Relaxed structures from a DFT study of these cases:
- a 2-atom Ir cluster on bare β-Si3N4(0001)
- a single Ir adatom on bare β-Si3N4(0001)
- a 3-atom Ir cluster on bare β-Si3N4(0001)
- a 4-atom Ir cluster on bare β-Si3N4(0001)
- a 5-atom Ir cluster on bare β-Si3N4(0001)
- a 6-atom Ir cluster on bare β-Si3N4(0001)

They can include metastable forms and reference structures, such as a clean host or a free molecule. Learned potentials proposed many of the starting structures, and made any amorphous part.

A slab (H18Ir3N60Si45, net moment 1 μB), relaxed in rev-vdW-DF2 with the first 60 atoms held:
126
Lattice="13.1581 0 0 -6.5791 11.3953 0 0 0 25.8" pbc="T T F"
H 10.907 0.976 2
H 6.859 1.36 2
H 1.971 1.461 2
H 4.328 4.775 2
H 0.28 5.159 2
H 8.55 5.26 2
H -2.251 8.573 2
H 6.859 8.957 2
H 1.971 9.058 2
H 4.547 1.866 2.36
H -0.658 2.726 2.36
H 9.269 3.005 2.36
H -2.032 5.664 2.36
H 5.922 6.525 2.36
H 2.69 6.803 2.36
H 4.547 9.463 2.36
H -0.657 10.323 2.36
H -3.889 10.601 2.36
N 8.772 0 3.197
Si 10.487 0.212 3.197
Si 7.731 1.379 3.197
Si 1.52 2.207 3.197
N -0.204 2.392 3.197
N 4.609 2.426 3.197
N 8.752 2.779 3.197
N 2.193 3.798 3.197
Si 3.908 4.011 3.197
Si 1.152 5.177 3.197
Si 8.099 6.006 3.197
N -1.97 6.225 3.197
N 6.376 6.19 3.197
N 2.173 6.577 3.197
N -4.386 7.597 3.197
Si -2.672 7.809 3.197
Si 7.731 8.975 3.197
Si 1.52 9.804 3.197
N -0.204 9.989 3.197
N 4.609 10.023 3.197
N -4.406 10.375 3.197
N 4.386 0 4.649
N 10.985 1.02 4.649
N 1.97 1.372 4.649
N 6.782 1.406 4.649
Si 5.059 1.591 4.649
Si -1.152 2.42 4.649
Si 9.251 3.586 4.649
N -2.193 3.798 4.649
N 4.406 4.818 4.649
N 0.203 5.205 4.649
N 8.549 5.171 4.649
Si -1.52 5.39 4.649
Si 5.427 6.218 4.649
Si 2.672 7.384 4.649
N 4.386 7.597 4.649
N -2.173 8.617 4.649
N 1.97 8.969 4.649
N 6.782 9.003 4.649
Si 5.059 9.188 4.649
Si -1.152 10.017 4.649
Si -3.908 11.183 4.649
Si 10.497 0.202 6.089
Si 7.741 1.397 6.1
Si 1.506 2.205 6.091
N -0.227 2.348 6.127
N 4.619 2.408 6.117
N 8.758 2.803 6.124
N 2.194 3.805 6.14
Si 3.925 3.998 6.114
Si 1.161 5.203 6.09
Si 8.085 6.006 6.113
N -1.912 6.204 6.137
N 6.36 6.194 6.107
N 2.15 6.625 6.125
N -4.373 7.598 6.13
Si -2.645 7.778 6.093
Si 7.741 8.989 6.085
Si 1.483 9.801 6.087
N -0.243 9.946 6.131
N 4.664 10.035 6.12
N -4.435 10.417 6.12
N 2.192 11.388 6.133
N 6.789 1.345 7.532
N 10.871 1.067 7.582
N 2.077 1.441 7.567
Si 5.061 1.527 7.57
Si 9.264 3.632 7.598
N -2.181 3.792 7.645
N 4.406 4.808 7.566
N 0.263 5.13 7.59
N 8.562 5.218 7.573
Si 5.382 6.262 7.564
N 4.35 7.631 7.557
N -2.249 8.595 7.587
N 6.799 8.886 7.556
N 1.984 9.037 7.58
Si 5.074 9.2 7.645
N -2.213 11.357 7.615
Si -1.138 2.403 7.667
Si -1.474 5.384 7.682
Si 2.646 7.418 7.651
Si -1.177 9.972 7.666
Si -3.938 11.17 7.659
Si 1.417 2.394 8.82
Si 1.432 5.232 8.842
Si -2.735 7.538 8.849
Si 7.947 8.968 8.824
Si 1.333 9.973 8.846
Si 3.822 11.383 8.816
N 8.591 2.875 9.046
N 6.314 6.382 9.026
Si 7.604 1.417 9.076
N -0.18 2.405 9.06
N 4.668 2.374 9.063
Si 4.11 4.041 9.124
Si 7.997 5.868 9.122
N -1.917 6.173 9.105
N 2.242 6.611 9.086
N -0.264 10.011 9.098
N 4.608 9.997 9.062
N -4.419 10.36 9.059
N 8.741 0.036 9.302
N 2.302 3.801 9.311
N 8.76 7.524 9.318
Ir 7.472 3.857 10.316
Ir 5.526 5.263 10.449
Ir 5.89 1.874 10.477

A slab (H18Ir3N60Si45, net moment 3 μB), relaxed in PBEsol with the first 60 atoms held:
126
Lattice="13.1581 0 0 -6.5791 11.3953 0 0 0 25.8" pbc="T T F"
H 10.907 0.976 2
H 6.859 1.36 2
H 1.971 1.461 2
H 4.328 4.775 2
H 0.28 5.159 2
H 8.55 5.26 2
H -2.251 8.573 2
H 6.859 8.957 2
H 1.971 9.058 2
H 4.547 1.866 2.36
H -0.658 2.726 2.36
H 9.269 3.005 2.36
H -2.032 5.664 2.36
H 5.922 6.525 2.36
H 2.69 6.803 2.36
H 4.547 9.463 2.36
H -0.657 10.323 2.36
H -3.889 10.601 2.36
N 8.772 0 3.197
Si 10.487 0.212 3.197
Si 7.731 1.379 3.197
Si 1.52 2.207 3.197
N -0.204 2.392 3.197
N 4.609 2.426 3.197
N 8.752 2.779 3.197
N 2.193 3.798 3.197
Si 3.908 4.011 3.197
Si 1.152 5.177 3.197
Si 8.099 6.006 3.197
N -1.97 6.225 3.197
N 6.376 6.19 3.197
N 2.173 6.577 3.197
N -4.386 7.597 3.197
Si -2.672 7.809 3.197
Si 7.731 8.975 3.197
Si 1.52 9.804 3.197
N -0.204 9.989 3.197
N 4.609 10.023 3.197
N -4.406 10.375 3.197
N 4.386 0 4.649
N 10.985 1.02 4.649
N 1.97 1.372 4.649
N 6.782 1.406 4.649
Si 5.059 1.591 4.649
Si -1.152 2.42 4.649
Si 9.251 3.586 4.649
N -2.193 3.798 4.649
N 4.406 4.818 4.649
N 0.203 5.205 4.649
N 8.549 5.171 4.649
Si -1.52 5.39 4.649
Si 5.427 6.218 4.649
Si 2.672 7.384 4.649
N 4.386 7.597 4.649
N -2.173 8.617 4.649
N 1.97 8.969 4.649
N 6.782 9.003 4.649
Si 5.059 9.188 4.649
Si -1.152 10.017 4.649
Si -3.908 11.183 4.649
Si 10.501 0.197 6.103
Si 7.742 1.396 6.083
Si 1.504 2.219 6.098
N -0.218 2.406 6.097
N 4.668 2.411 6.133
N 8.715 2.826 6.115
N 2.211 3.803 6.137
Si 3.941 3.989 6.096
Si 1.165 5.195 6.08
Si 8.051 5.998 6.084
N 6.324 6.143 6.136
N -1.905 6.245 6.11
N 2.159 6.616 6.119
N -4.373 7.575 6.119
Si -2.655 7.798 6.082
Si 7.756 8.968 6.078
Si 1.506 9.791 6.09
N -0.225 9.938 6.121
N 4.646 10.013 6.127
N -4.403 10.388 6.109
N 2.191 11.389 6.134
N 10.925 1.077 7.518
Si -1.24 2.498 7.518
N 10.904 3.863 7.528
N 0.205 5.075 7.533
N 6.813 8.825 7.5
N 6.844 1.32 7.581
N 1.955 1.397 7.552
Si 9.211 3.614 7.635
N 4.313 4.809 7.596
N 8.557 5.234 7.571
Si -1.51 5.413 7.627
N -2.282 8.662 7.572
N 2.074 9.02 7.57
Si 5.116 9.179 7.616
Si -3.884 11.218 7.574
N -2.178 11.393 7.616
Si 5.107 1.587 7.67
Si 5.394 6.2 7.685
Si 2.657 7.356 7.667
N 4.373 7.612 7.675
Si -1.137 10.007 7.654
Si 8.041 1.414 8.804
Si 3.783 3.702 8.813
Si 1.357 5.105 8.792
Si 7.902 6.163 8.831
Si -2.75 7.568 8.788
Si 1.408 10.004 8.785
Si 1.275 1.991 9.04
N -0.341 2.595 8.993
N 2.176 6.479 9.03
Si 7.719 8.981 8.957
N -0.184 10.015 9.046
N 5.037 10.222 9.013
N -4.552 10.432 8.956
Si 10.692 0.283 9.072
N 4.646 2.369 9.082
N 8.813 2.809 9.069
N -1.95 6.197 9.054
N 6.318 6.223 9.105
N 2.115 3.628 9.309
N 8.758 7.6 9.317
N 2.329 11.377 9.277
Ir -6.288 10.998 9.794
Ir 11.933 1.591 10.457
Ir 5.828 11.248 11.965

A slab (H18Ir3N60Si45, net moment 3 μB), relaxed in rev-vdW-DF2 with the first 60 atoms held:
126
Lattice="13.1581 0 0 -6.5791 11.3953 0 0 0 25.8" pbc="T T F"
H 10.907 0.976 2
H 6.859 1.36 2
H 1.971 1.461 2
H 4.328 4.775 2
H 0.28 5.159 2
H 8.55 5.26 2
H -2.251 8.573 2
H 6.859 8.957 2
H 1.971 9.058 2
H 4.547 1.866 2.36
H -0.658 2.726 2.36
H 9.269 3.005 2.36
H -2.032 5.664 2.36
H 5.922 6.525 2.36
H 2.69 6.803 2.36
H 4.547 9.463 2.36
H -0.657 10.323 2.36
H -3.889 10.601 2.36
N 8.772 0 3.197
Si 10.487 0.212 3.197
Si 7.731 1.379 3.197
Si 1.52 2.207 3.197
N -0.204 2.392 3.197
N 4.609 2.426 3.197
N 8.752 2.779 3.197
N 2.193 3.798 3.197
Si 3.908 4.011 3.197
Si 1.152 5.177 3.197
Si 8.099 6.006 3.197
N -1.97 6.225 3.197
N 6.376 6.19 3.197
N 2.173 6.577 3.197
N -4.386 7.597 3.197
Si -2.672 7.809 3.197
Si 7.731 8.975 3.197
Si 1.52 9.804 3.197
N -0.204 9.989 3.197
N 4.609 10.023 3.197
N -4.406 10.375 3.197
N 4.386 0 4.649
N 10.985 1.02 4.649
N 1.97 1.372 4.649
N 6.782 1.406 4.649
Si 5.059 1.591 4.649
Si -1.152 2.42 4.649
Si 9.251 3.586 4.649
N -2.193 3.798 4.649
N 4.406 4.818 4.649
N 0.203 5.205 4.649
N 8.549 5.171 4.649
Si -1.52 5.39 4.649
Si 5.427 6.218 4.649
Si 2.672 7.384 4.649
N 4.386 7.597 4.649
N -2.173 8.617 4.649
N 1.97 8.969 4.649
N 6.782 9.003 4.649
Si 5.059 9.188 4.649
Si -1.152 10.017 4.649
Si -3.908 11.183 4.649
Si 10.504 0.196 6.109
Si 7.743 1.398 6.088
Si 1.502 2.216 6.104
N -0.221 2.404 6.104
N 4.668 2.41 6.138
N 8.718 2.828 6.121
N 2.21 3.802 6.136
Si 3.941 3.988 6.101
Si 1.166 5.196 6.086
Si 8.051 5.998 6.09
N 6.323 6.144 6.142
N -1.905 6.242 6.117
N 2.159 6.619 6.127
N -4.375 7.576 6.12
Si -2.655 7.796 6.087
Si 7.753 8.971 6.086
Si 1.505 9.793 6.095
N -0.227 9.938 6.128
N 4.649 10.012 6.134
N -4.404 10.392 6.115
N 2.192 11.391 6.133
N 10.927 1.069 7.533
Si -1.238 2.488 7.53
N 10.909 3.859 7.54
N 0.214 5.079 7.548
N 6.819 8.838 7.519
N 6.846 1.326 7.591
N 1.952 1.4 7.566
Si 9.212 3.619 7.645
N 4.313 4.804 7.606
N 8.556 5.237 7.582
Si -1.503 5.41 7.638
N -2.282 8.652 7.584
N 2.069 9.027 7.582
Si 5.118 9.181 7.63
Si -3.885 11.221 7.584
N -2.177 11.391 7.619
Si 5.109 1.586 7.678
Si 5.393 6.195 7.694
Si 2.655 7.367 7.677
N 4.375 7.612 7.682
Si -1.142 9.999 7.663
Si 8.019 1.425 8.839
Si 3.799 3.714 8.847
Si 1.348 5.126 8.828
Si -2.734 7.574 8.826
Si 1.401 9.987 8.821
Si 7.905 6.146 8.864
N -0.34 2.575 9.012
Si 7.729 8.987 8.98
N 5.017 10.209 9.04
N -4.531 10.429 8.976
Si 10.681 0.274 9.091
Si 1.289 2 9.065
N 4.638 2.361 9.097
N 8.812 2.814 9.084
N -1.945 6.191 9.072
N 6.316 6.216 9.118
N 2.176 6.499 9.051
N -0.195 10.007 9.064
N 2.122 3.645 9.326
N 8.761 7.594 9.332
N 2.312 11.379 9.289
Ir -6.278 11.009 9.835
Ir 11.903 1.597 10.497
Ir 5.812 11.24 12.022

A slab (H18Ir4N60Si45, net moment 2 μB), relaxed in r2SCAN+rVV10 with the first 60 atoms held:
127
Lattice="13.1581 0 0 -6.5791 11.3953 0 0 0 25.8" pbc="T T F"
H 10.907 0.976 2
H 6.859 1.36 2
H 1.971 1.461 2
H 4.328 4.775 2
H 0.28 5.159 2
H 8.55 5.26 2
H -2.251 8.573 2
H 6.859 8.957 2
H 1.971 9.058 2
H 4.547 1.866 2.36
H -0.658 2.726 2.36
H 9.269 3.005 2.36
H -2.032 5.664 2.36
H 5.922 6.525 2.36
H 2.69 6.803 2.36
H 4.547 9.463 2.36
H -0.657 10.323 2.36
H -3.889 10.601 2.36
N 8.772 0 3.197
Si 10.487 0.212 3.197
Si 7.731 1.379 3.197
Si 1.52 2.207 3.197
N -0.204 2.392 3.197
N 4.609 2.426 3.197
N 8.752 2.779 3.197
N 2.193 3.798 3.197
Si 3.908 4.011 3.197
Si 1.152 5.177 3.197
Si 8.099 6.006 3.197
N -1.97 6.225 3.197
N 6.376 6.19 3.197
N 2.173 6.577 3.197
N -4.386 7.597 3.197
Si -2.672 7.809 3.197
Si 7.731 8.975 3.197
Si 1.52 9.804 3.197
N -0.204 9.989 3.197
N 4.609 10.023 3.197
N -4.406 10.375 3.197
N 4.386 0 4.649
N 10.985 1.02 4.649
N 1.97 1.372 4.649
N 6.782 1.406 4.649
Si 5.059 1.591 4.649
Si -1.152 2.42 4.649
Si 9.251 3.586 4.649
N -2.193 3.798 4.649
N 4.406 4.818 4.649
N 0.203 5.205 4.649
N 8.549 5.171 4.649
Si -1.52 5.39 4.649
Si 5.427 6.218 4.649
Si 2.672 7.384 4.649
N 4.386 7.597 4.649
N -2.173 8.617 4.649
N 1.97 8.969 4.649
N 6.782 9.003 4.649
Si 5.059 9.188 4.649
Si -1.152 10.017 4.649
Si -3.908 11.183 4.649
N 8.779 0.005 6.124
Si 10.503 0.191 6.077
Si 7.74 1.395 6.077
Si 1.475 2.195 6.085
N -0.243 2.357 6.122
N 4.651 2.427 6.11
N 8.736 2.808 6.105
N 2.176 3.781 6.134
Si 3.904 3.989 6.069
Si 1.157 5.199 6.106
Si 8.081 6.007 6.069
N 6.357 6.147 6.108
N -1.965 6.207 6.109
N 2.191 6.588 6.101
N -4.392 7.604 6.11
Si -2.658 7.789 6.097
Si 7.756 9.007 6.068
Si 1.505 9.808 6.093
N -0.219 9.987 6.092
N 4.664 10.024 6.111
N -4.417 10.432 6.136
N 4.276 4.867 7.525
N 8.614 5.21 7.531
Si 2.751 7.423 7.542
N -2.217 8.616 7.53
N 2.041 9.002 7.51
Si -1.191 10.022 7.547
N 4.381 0.028 7.601
N 10.916 1.015 7.559
N 6.8 1.306 7.554
N 1.968 1.429 7.595
Si 5.076 1.62 7.643
Si -1.184 2.404 7.647
Si 9.238 3.578 7.629
N 10.954 3.796 7.595
N 0.22 5.217 7.558
Si -1.516 5.371 7.589
Si 5.418 6.186 7.622
N 4.45 7.611 7.555
N 6.84 9.006 7.554
Si 5.1 9.199 7.629
Si -3.896 11.234 7.641
Si 7.98 1.376 8.78
Si 1.311 2.456 8.807
Si 3.781 3.837 8.78
Si 7.895 6.113 8.763
Si 7.959 8.968 8.801
Si 3.871 11.359 8.811
N -0.142 10.017 8.904
N 4.558 2.449 9.009
N 8.761 2.759 9.015
N 6.316 6.114 9.034
N -1.953 6.235 9.049
N 2.294 6.632 9.001
Si 1.531 9.67 9.04
N 4.66 9.98 9.049
N -0.271 2.416 9.058
Si 1.096 5.407 9.066
Si -2.606 7.873 9.091
N -4.292 10.329 9.1
N 8.75 7.52 9.171
N 2.127 3.902 9.27
N 2.215 11.331 9.27
Ir -0.55 6.345 10.412
Ir -0.643 8.8 10.351
Ir 1.729 7.855 10.457
Ir -2.835 9.665 10.475

A slab (H18Ir4N60Si45), relaxed in r2SCAN+rVV10 with the first 60 atoms held:
127
Lattice="13.1581 0 0 -6.5791 11.3953 0 0 0 25.8" pbc="T T F"
H 10.907 0.976 2
H 6.859 1.36 2
H 1.971 1.461 2
H 4.328 4.775 2
H 0.28 5.159 2
H 8.55 5.26 2
H -2.251 8.573 2
H 6.859 8.957 2
H 1.971 9.058 2
H 4.547 1.866 2.36
H -0.658 2.726 2.36
H 9.269 3.005 2.36
H -2.032 5.664 2.36
H 5.922 6.525 2.36
H 2.69 6.803 2.36
H 4.547 9.463 2.36
H -0.657 10.323 2.36
H -3.889 10.601 2.36
N 8.772 0 3.197
Si 10.487 0.212 3.197
Si 7.731 1.379 3.197
Si 1.52 2.207 3.197
N -0.204 2.392 3.197
N 4.609 2.426 3.197
N 8.752 2.779 3.197
N 2.193 3.798 3.197
Si 3.908 4.011 3.197
Si 1.152 5.177 3.197
Si 8.099 6.006 3.197
N -1.97 6.225 3.197
N 6.376 6.19 3.197
N 2.173 6.577 3.197
N -4.386 7.597 3.197
Si -2.672 7.809 3.197
Si 7.731 8.975 3.197
Si 1.52 9.804 3.197
N -0.204 9.989 3.197
N 4.609 10.023 3.197
N -4.406 10.375 3.197
N 4.386 0 4.649
N 10.985 1.02 4.649
N 1.97 1.372 4.649
N 6.782 1.406 4.649
Si 5.059 1.591 4.649
Si -1.152 2.42 4.649
Si 9.251 3.586 4.649
N -2.193 3.798 4.649
N 4.406 4.818 4.649
N 0.203 5.205 4.649
N 8.549 5.171 4.649
Si -1.52 5.39 4.649
Si 5.427 6.218 4.649
Si 2.672 7.384 4.649
N 4.386 7.597 4.649
N -2.173 8.617 4.649
N 1.97 8.969 4.649
N 6.782 9.003 4.649
Si 5.059 9.188 4.649
Si -1.152 10.017 4.649
Si -3.908 11.183 4.649
N 8.779 0.007 6.119
Si 10.504 0.191 6.075
Si 7.74 1.395 6.075
Si 1.478 2.191 6.087
N -0.238 2.353 6.118
N 4.651 2.428 6.111
N 8.732 2.808 6.103
N 2.173 3.78 6.14
Si 3.901 3.991 6.071
Si 1.152 5.201 6.112
Si 8.077 6.008 6.067
N -1.972 6.206 6.102
N 6.353 6.152 6.109
N 2.189 6.591 6.107
N 8.762 7.606 6.109
Si -2.663 7.787 6.09
Si 7.756 9.011 6.07
Si 1.508 9.81 6.09
N -0.217 9.984 6.095
N 4.666 10.024 6.111
N -4.411 10.433 6.139
N 4.267 4.875 7.526
N 8.605 5.208 7.52
Si 2.744 7.432 7.55
N -2.223 8.612 7.522
N 2.06 9.018 7.504
N 4.399 0.024 7.61
N 10.917 1.019 7.552
N 6.805 1.308 7.559
N 1.971 1.422 7.601
Si 5.08 1.623 7.644
Si -1.181 2.404 7.638
Si 9.239 3.583 7.622
N 10.954 3.785 7.57
N 0.209 5.23 7.559
Si -1.534 5.366 7.584
Si 5.417 6.188 7.625
N 4.447 7.612 7.57
N 6.843 9.018 7.561
Si 5.099 9.203 7.633
Si -1.182 10.008 7.556
Si -3.878 11.23 7.643
Si 7.991 1.398 8.776
Si 1.312 2.467 8.803
Si 3.773 3.843 8.779
Si 7.898 6.102 8.764
Si 7.963 8.965 8.806
Si 3.88 11.371 8.809
N -0.121 9.951 8.913
N 4.553 2.455 9.006
N 8.761 2.784 9.019
N 6.318 6.104 9.034
N -2.06 6.171 9.03
N 2.249 6.672 9.029
Si 1.576 9.685 9.043
N 4.671 9.995 9.05
N -0.271 2.421 9.051
Si 1.058 5.423 9.086
Si -2.618 7.831 9.063
N -4.247 10.302 9.104
N 8.739 7.516 9.177
N 2.12 3.918 9.268
N 2.223 11.357 9.264
Ir -0.619 8.657 10.285
Ir -0.643 6.216 10.407
Ir -2.772 9.652 10.449
Ir 1.828 7.944 10.455

A slab (H18Ir4N60Si45, net moment 6 μB), relaxed in r2SCAN+rVV10 with the first 60 atoms held:
127
Lattice="13.1581 0 0 -6.5791 11.3953 0 0 0 25.8" pbc="T T F"
H 10.907 0.976 2
H 6.859 1.36 2
H 1.971 1.461 2
H 4.328 4.775 2
H 0.28 5.159 2
H 8.55 5.26 2
H -2.251 8.573 2
H 6.859 8.957 2
H 1.971 9.058 2
H 4.547 1.866 2.36
H -0.658 2.726 2.36
H 9.269 3.005 2.36
H -2.032 5.664 2.36
H 5.922 6.525 2.36
H 2.69 6.803 2.36
H 4.547 9.463 2.36
H -0.657 10.323 2.36
H -3.889 10.601 2.36
N 8.772 0 3.197
Si 10.487 0.212 3.197
Si 7.731 1.379 3.197
Si 1.52 2.207 3.197
N -0.204 2.392 3.197
N 4.609 2.426 3.197
N 8.752 2.779 3.197
N 2.193 3.798 3.197
Si 3.908 4.011 3.197
Si 1.152 5.177 3.197
Si 8.099 6.006 3.197
N -1.97 6.225 3.197
N 6.376 6.19 3.197
N 2.173 6.577 3.197
N -4.386 7.597 3.197
Si -2.672 7.809 3.197
Si 7.731 8.975 3.197
Si 1.52 9.804 3.197
N -0.204 9.989 3.197
N 4.609 10.023 3.197
N -4.406 10.375 3.197
N 4.386 0 4.649
N 10.985 1.02 4.649
N 1.97 1.372 4.649
N 6.782 1.406 4.649
Si 5.059 1.591 4.649
Si -1.152 2.42 4.649
Si 9.251 3.586 4.649
N -2.193 3.798 4.649
N 4.406 4.818 4.649
N 0.203 5.205 4.649
N 8.549 5.171 4.649
Si -1.52 5.39 4.649
Si 5.427 6.218 4.649
Si 2.672 7.384 4.649
N 4.386 7.597 4.649
N -2.173 8.617 4.649
N 1.97 8.969 4.649
N 6.782 9.003 4.649
Si 5.059 9.188 4.649
Si -1.152 10.017 4.649
Si -3.908 11.183 4.649
N 8.768 0.006 6.123
Si 10.495 0.191 6.094
Si 7.749 1.412 6.077
Si 1.497 2.21 6.094
N -0.224 2.394 6.103
N 4.664 2.414 6.119
N 8.735 2.832 6.119
N 2.2 3.799 6.122
Si 3.927 3.979 6.077
Si 1.16 5.192 6.076
Si 8.061 6.005 6.077
N 6.338 6.148 6.119
N -1.921 6.232 6.109
N 2.143 6.616 6.109
N 8.769 7.591 6.123
Si -2.662 7.795 6.076
Si 7.745 8.994 6.094
Si 1.502 9.803 6.076
N -0.222 9.943 6.109
N 4.618 10.005 6.103
N -4.395 10.392 6.103
N 10.96 1.015 7.534
N 1.977 1.397 7.535
N 0.214 5.089 7.548
N -2.28 8.666 7.548
N 2.065 9.036 7.548
N 6.799 8.984 7.535
N 4.424 0.005 7.578
N 6.845 1.348 7.566
Si 5.113 1.586 7.645
Si -1.21 2.446 7.552
Si 9.229 3.636 7.644
N 10.941 3.829 7.577
N 4.323 4.794 7.566
N 8.569 5.254 7.566
Si -1.513 5.407 7.634
Si 5.396 6.174 7.645
Si 2.652 7.381 7.635
N 4.372 7.561 7.578
Si 5.066 9.124 7.552
Si -1.14 10.002 7.635
Si -3.856 11.221 7.553
Si 8.014 1.449 8.801
Si 3.827 3.731 8.801
Si 1.382 5.177 8.777
Si 7.896 6.215 8.801
Si -2.787 7.609 8.777
Si 1.404 10.003 8.777
Si 10.65 0.206 9.049
N -0.267 2.406 9.002
N -1.993 6.234 9.015
N 2.176 6.551 9.015
N -0.183 10.004 9.015
N 4.63 9.963 9.003
N -4.363 10.424 9.005
Si 1.431 2.07 9.05
N 4.629 2.366 9.053
N 8.796 2.826 9.053
N 6.313 6.202 9.053
Si 7.655 9.12 9.05
N 8.861 0.014 9.263
N 2.16 3.715 9.264
N 8.716 7.667 9.264
Ir 1.543 0.187 10.462
Ir 12.226 1.244 10.46
Ir 5.967 9.968 10.461
Ir -0.002 0.002 12.353

A slab (H18Ir4N60Si45, net moment 2 μB), relaxed in PBEsol with the first 60 atoms held:
127
Lattice="13.1581 0 0 -6.5791 11.3953 0 0 0 25.8" pbc="T T F"
H 10.907 0.976 2
H 6.859 1.36 2
H 1.971 1.461 2
H 4.328 4.775 2
H 0.28 5.159 2
H 8.55 5.26 2
H -2.251 8.573 2
H 6.859 8.957 2
H 1.971 9.058 2
H 4.547 1.866 2.36
H -0.658 2.726 2.36
H 9.269 3.005 2.36
H -2.032 5.664 2.36
H 5.922 6.525 2.36
H 2.69 6.803 2.36
H 4.547 9.463 2.36
H -0.657 10.323 2.36
H -3.889 10.601 2.36
N 8.772 0 3.197
Si 10.487 0.212 3.197
Si 7.731 1.379 3.197
Si 1.52 2.207 3.197
N -0.204 2.392 3.197
N 4.609 2.426 3.197
N 8.752 2.779 3.197
N 2.193 3.798 3.197
Si 3.908 4.011 3.197
Si 1.152 5.177 3.197
Si 8.099 6.006 3.197
N -1.97 6.225 3.197
N 6.376 6.19 3.197
N 2.173 6.577 3.197
N -4.386 7.597 3.197
Si -2.672 7.809 3.197
Si 7.731 8.975 3.197
Si 1.52 9.804 3.197
N -0.204 9.989 3.197
N 4.609 10.023 3.197
N -4.406 10.375 3.197
N 4.386 0 4.649
N 10.985 1.02 4.649
N 1.97 1.372 4.649
N 6.782 1.406 4.649
Si 5.059 1.591 4.649
Si -1.152 2.42 4.649
Si 9.251 3.586 4.649
N -2.193 3.798 4.649
N 4.406 4.818 4.649
N 0.203 5.205 4.649
N 8.549 5.171 4.649
Si -1.52 5.39 4.649
Si 5.427 6.218 4.649
Si 2.672 7.384 4.649
N 4.386 7.597 4.649
N -2.173 8.617 4.649
N 1.97 8.969 4.649
N 6.782 9.003 4.649
Si 5.059 9.188 4.649
Si -1.152 10.017 4.649
Si -3.908 11.183 4.649
N 8.778 0.005 6.14
Si 10.504 0.196 6.086
Si 7.735 1.393 6.085
Si 1.478 2.191 6.093
N -0.243 2.356 6.128
N 4.652 2.431 6.115
N 8.735 2.806 6.11
N 2.175 3.78 6.147
Si 3.902 3.994 6.077
Si 1.151 5.196 6.114
Si 8.087 6.004 6.078
N 6.36 6.145 6.113
N -1.965 6.208 6.114
N 2.19 6.586 6.107
N -4.392 7.605 6.123
Si -2.658 7.794 6.106
Si 7.752 9.007 6.078
Si 1.508 9.804 6.103
N -0.218 9.985 6.097
N 4.665 10.026 6.117
N -4.42 10.433 6.142
N 4.272 4.882 7.532
N 8.624 5.205 7.541
N -2.218 8.62 7.545
N 2.047 8.998 7.525
N 4.378 0.033 7.607
N 10.917 1.02 7.57
N 6.791 1.301 7.562
N 1.97 1.427 7.605
Si 9.238 3.564 7.64
N 10.955 3.794 7.606
N 0.217 5.215 7.57
Si -1.522 5.374 7.6
Si 5.429 6.191 7.631
Si 2.755 7.416 7.553
N 4.456 7.612 7.562
N 6.836 9.011 7.569
Si 5.093 9.206 7.641
Si -1.189 10.028 7.557
Si 5.066 1.629 7.652
Si -1.173 2.407 7.66
Si -3.898 11.227 7.651
Si 7.98 1.365 8.789
Si 1.314 2.467 8.815
Si 3.774 3.846 8.79
Si 7.901 6.114 8.773
Si 7.961 8.964 8.823
Si 3.866 11.36 8.826
N -0.132 10.035 8.915
N 4.549 2.449 9.032
N 8.767 2.752 9.039
N 2.306 6.639 9.035
N -0.274 2.42 9.086
Si 1.085 5.413 9.09
N 6.315 6.121 9.059
N -1.955 6.232 9.073
Si -2.604 7.884 9.118
Si 1.543 9.659 9.067
N 4.647 9.969 9.078
N -4.285 10.333 9.128
N 8.758 7.518 9.216
N 2.124 3.914 9.3
N 2.213 11.325 9.308
Ir -0.55 6.423 10.409
Ir -0.65 8.838 10.362
Ir 1.715 7.837 10.479
Ir -2.836 9.699 10.476
